Relaxed structures: GaAs/AlAs0.75P0.25 on GaAs0.875P0.125(001)

Each layer is strained to the substrate's lattice, and an alloy is one quasirandom cell.

A superlattice of the two layers (Al24As42Ga24P6), relaxed in r2SCAN:
96
Lattice="7.9535 0 0 0 7.9535 0 0 0 33.8259" pbc="T T T"
Ga 0.002 3.982 0.731
Ga 3.975 4.018 0.698
Ga 3.986 7.911 0.682
Ga 7.946 7.95 0.714
As 1.997 3.987 2.133
As 5.957 3.987 2.131
As 1.997 7.945 2.112
As 5.957 7.944 2.128
Ga 1.998 1.985 3.533
Ga 5.955 1.988 3.537
Ga 1.99 5.97 3.552
Ga 5.965 5.966 3.557
As 0.001 1.987 4.949
As 3.976 1.987 4.968
As 0.001 5.967 4.97
As 3.976 5.967 4.973
Ga 0 0.004 6.383
Ga 3.977 0.001 6.39
Ga 0.001 3.972 6.381
Ga 3.976 3.976 6.388
As 1.987 0.002 7.805
As 5.967 0.002 7.805
As 1.987 3.975 7.805
As 5.967 3.975 7.805
Ga 1.988 1.988 9.225
Ga 5.965 1.987 9.226
Ga 1.988 5.966 9.223
Ga 5.966 5.966 9.224
As 0.001 1.986 10.645
As 3.976 1.986 10.645
As 0.001 5.967 10.645
As 3.976 5.967 10.645
Ga 0.003 0 12.068
Ga 3.974 0.001 12.071
Ga -0.001 3.976 12.06
Ga 3.977 3.976 12.062
As 1.987 0.001 13.499
As 5.967 0.002 13.484
As 1.987 3.975 13.479
As 5.967 3.975 13.48
Ga 1.984 1.999 14.914
Ga 5.97 1.989 14.906
Ga 1.988 5.954 14.907
Ga 5.966 5.964 14.898
As 3.982 1.999 16.328
As 7.949 1.999 16.348
As 3.982 5.955 16.324
As 7.948 5.955 16.328
Al 3.974 -0.001 17.722
Al 0.003 7.943 17.738
Al 4.015 3.978 17.761
Al 7.914 3.988 17.778
P 5.956 3.987 19.14
As 5.957 7.944 19.139
As 1.996 3.987 19.158
As 1.997 7.942 19.16
Al 5.961 2.03 20.496
Al 5.923 5.924 20.536
Al 1.991 1.99 20.563
Al 2.034 5.962 20.602
As 4.001 1.994 21.95
As 7.928 1.995 21.945
As 7.93 5.959 21.943
P 4.003 5.958 21.95
Al 4.023 4.017 23.333
Al 4.029 7.912 23.324
Al 7.907 3.979 23.367
Al 7.902 7.951 23.358
As 1.996 3.983 24.718
P 5.957 3.983 24.722
As 1.996 7.947 24.718
P 5.957 7.947 24.721
Al 5.959 1.988 26.05
Al 1.994 1.994 26.133
Al 1.988 5.959 26.142
Al 5.965 5.965 26.058
As 4.003 1.997 27.517
As 7.927 1.997 27.519
As 4.003 5.957 27.518
As 7.927 5.957 27.518
Al 3.991 0 28.919
Al 7.94 7.947 28.929
Al 4.029 3.977 28.954
Al 7.9 3.984 28.963
As 1.995 3.986 30.326
P 5.958 3.986 30.349
As 1.995 7.943 30.331
As 5.959 7.945 30.357
Al 1.99 1.991 31.731
Al 5.963 2.033 31.708
Al 5.919 5.922 31.748
Al 2.037 5.961 31.771
As 3.982 1.997 33.133
As 7.948 1.998 33.132
P 3.983 5.956 33.134
As 7.949 5.957 33.125
